Relaxed structures from a DFT study of Al on Ti's site next to a vacancy of O in TiO2 (I41/amd)

They can include metastable forms, forms that only their symmetry keeps from distorting, and reference structures, such as a clean host or a free molecule. Many lattices were held, and may come from another functional. Learned potentials proposed many of the starting structures, and made any amorphous part.

A supercell with the defect (1 Al, 107 O and 53 Ti atoms, charge +2, net moment 1 μB), relaxed in HSE06:
161
Lattice="-3.7775 7.5551 9.5809 -7.5551 3.7775 -9.5809 -13.2214 -1.8888 4.7904" pbc="T T T"
O -15.103 2.806 -6.401
O -11.297 2.846 -6.417
O -7.546 2.907 -6.409
Ti -13.211 2.827 -6.033
Ti -9.425 2.818 -5.974
Ti -5.69 2.828 -5.948
O -13.218 4.708 -5.572
O -9.441 4.727 -5.565
O -16.993 2.815 -3.992
O -13.285 2.81 -4.001
O -9.41 2.825 -4.001
O -5.676 2.834 -4.011
O -9.474 6.606 -4.005
Ti -17 4.712 -3.59
Ti -13.239 4.722 -3.621
Ti -9.427 4.732 -3.608
O -11.338 4.619 -3.216
O -15.098 4.722 -3.167
O -7.566 4.728 -3.164
O -17.002 0.941 -1.683
O -13.264 0.895 -1.677
O -9.434 8.547 -1.664
O -13.241 8.56 -1.666
O -9.445 0.893 -1.616
O -5.66 0.95 -1.6
O -1.877 0.916 -1.6
O -20.769 4.73 -1.608
O -16.979 4.726 -1.605
O -5.674 4.728 -1.61
O -13.181 4.785 -1.609
O -9.488 4.78 -1.608
Ti -11.34 4.417 -1.296
Ti -11.344 8.731 -1.314
Ti -11.347 0.782 -1.236
Ti -7.553 0.934 -1.177
Ti -3.776 0.94 -1.175
Ti -18.863 4.721 -1.187
Ti -15.101 4.743 -1.197
Ti -7.568 4.734 -1.195
Ti -15.122 0.936 -1.12
O -11.351 2.712 -0.857
O -18.858 2.837 -0.775
O -15.088 2.835 -0.799
O -7.588 2.837 -0.787
O -3.767 2.837 -0.776
O -18.873 6.611 -0.776
O -15.089 6.618 -0.773
O -7.573 6.62 -0.777
O -11.348 10.342 -0.498
O -11.337 7.348 -0.163
O -11.324 4.661 0.651
O -15.108 0.939 0.759
O -11.354 0.899 0.766
O -7.551 0.941 0.778
O -3.74 0.947 0.79
O -18.879 4.719 0.787
O -15.11 4.722 0.778
O -7.564 4.724 0.778
O -15.084 8.497 0.786
Ti -11.328 2.704 1.241
Ti -18.881 2.847 1.202
Ti -7.558 2.833 1.183
Ti -3.775 2.84 1.192
Ti -15.113 2.868 1.192
Ti -22.634 6.59 1.195
Ti -18.873 6.615 1.189
Ti -15.095 6.629 1.205
Ti -7.563 6.608 1.2
Ti -15.015 10.388 1.207
Ti -11.325 6.35 1.318
Al -11.365 10.707 1.329
O -17.002 2.824 1.613
O -13.221 2.842 1.596
O -9.452 2.818 1.598
O -5.67 2.831 1.607
O -20.76 6.58 1.598
O -16.989 6.605 1.613
O -13.161 10.356 1.606
O -13.216 6.575 1.657
O -9.443 6.587 1.657
O -11.333 2.811 3.144
O -11.352 -0.975 3.192
O -15.111 2.846 3.161
O -7.563 2.816 3.167
O -3.786 2.82 3.175
O -18.888 6.639 3.172
O -15.112 6.614 3.188
O -11.325 6.602 3.226
O -7.551 6.614 3.185
Ti -9.426 -0.951 3.587
Ti -13.234 -0.854 3.646
Ti -17.014 2.833 3.594
Ti -9.42 2.829 3.601
Ti -5.663 2.83 3.573
Ti -1.905 2.816 3.582
Ti -13.248 2.875 3.581
Ti -20.772 6.617 3.576
Ti -17.01 6.602 3.578
Ti -13.248 6.622 3.614
Ti -9.419 6.618 3.627
Ti -5.67 6.602 3.583
O -9.448 0.928 4.017
O -13.226 0.964 3.981
O -16.993 4.726 4.006
O -13.217 4.728 4
O -9.447 4.711 4.013
O -5.684 4.71 3.993
O -20.833 8.497 3.99
O -16.923 8.503 3.977
O -13.197 8.501 4.017
O -9.435 8.502 4.025
O -13.219 2.858 5.549
O -13.231 -0.823 5.604
O -17.017 2.841 5.564
O -9.439 2.821 5.561
O -5.65 2.822 5.563
O -20.768 6.617 5.574
O -17.071 6.623 5.566
O -13.213 6.61 5.582
O -9.423 6.609 5.591
O -5.692 6.607 5.561
Ti -16.884 8.507 5.928
Ti -13.213 1.011 6.041
Ti -17.016 4.722 5.982
Ti -13.214 4.74 6
Ti -9.45 4.707 5.987
Ti -5.702 4.7 5.965
Ti -21 8.487 5.954
Ti -13.144 8.504 5.997
Ti -9.407 8.49 6.009
O -18.91 8.502 6.228
O -15.117 0.997 6.42
O -11.313 0.976 6.421
O -18.9 4.717 6.401
O -15.119 4.732 6.396
O -11.331 4.72 6.407
O -7.569 4.693 6.39
O -3.785 4.767 6.363
O -22.776 8.455 6.365
O -15.087 8.466 6.388
O -11.313 8.493 6.415
O -7.543 8.512 6.421
O -17.006 4.699 7.957
O -13.222 4.71 7.957
O -9.441 4.718 7.965
Ti -15.118 4.66 8.353
Ti -11.325 4.72 8.382
Ti -7.556 4.732 8.379
O -15.108 2.818 8.787
O -18.891 6.604 8.794
O -15.135 6.559 8.798
O -11.321 6.604 8.806
O -7.556 6.611 8.809
O -15.086 4.704 10.357
O -11.334 4.722 10.363
Ti -15.109 6.535 10.828
Ti -18.871 6.562 10.791
Ti -11.306 6.599 10.78
O -17.005 6.569 11.223
O -13.225 6.613 11.212
O -9.433 6.613 11.199
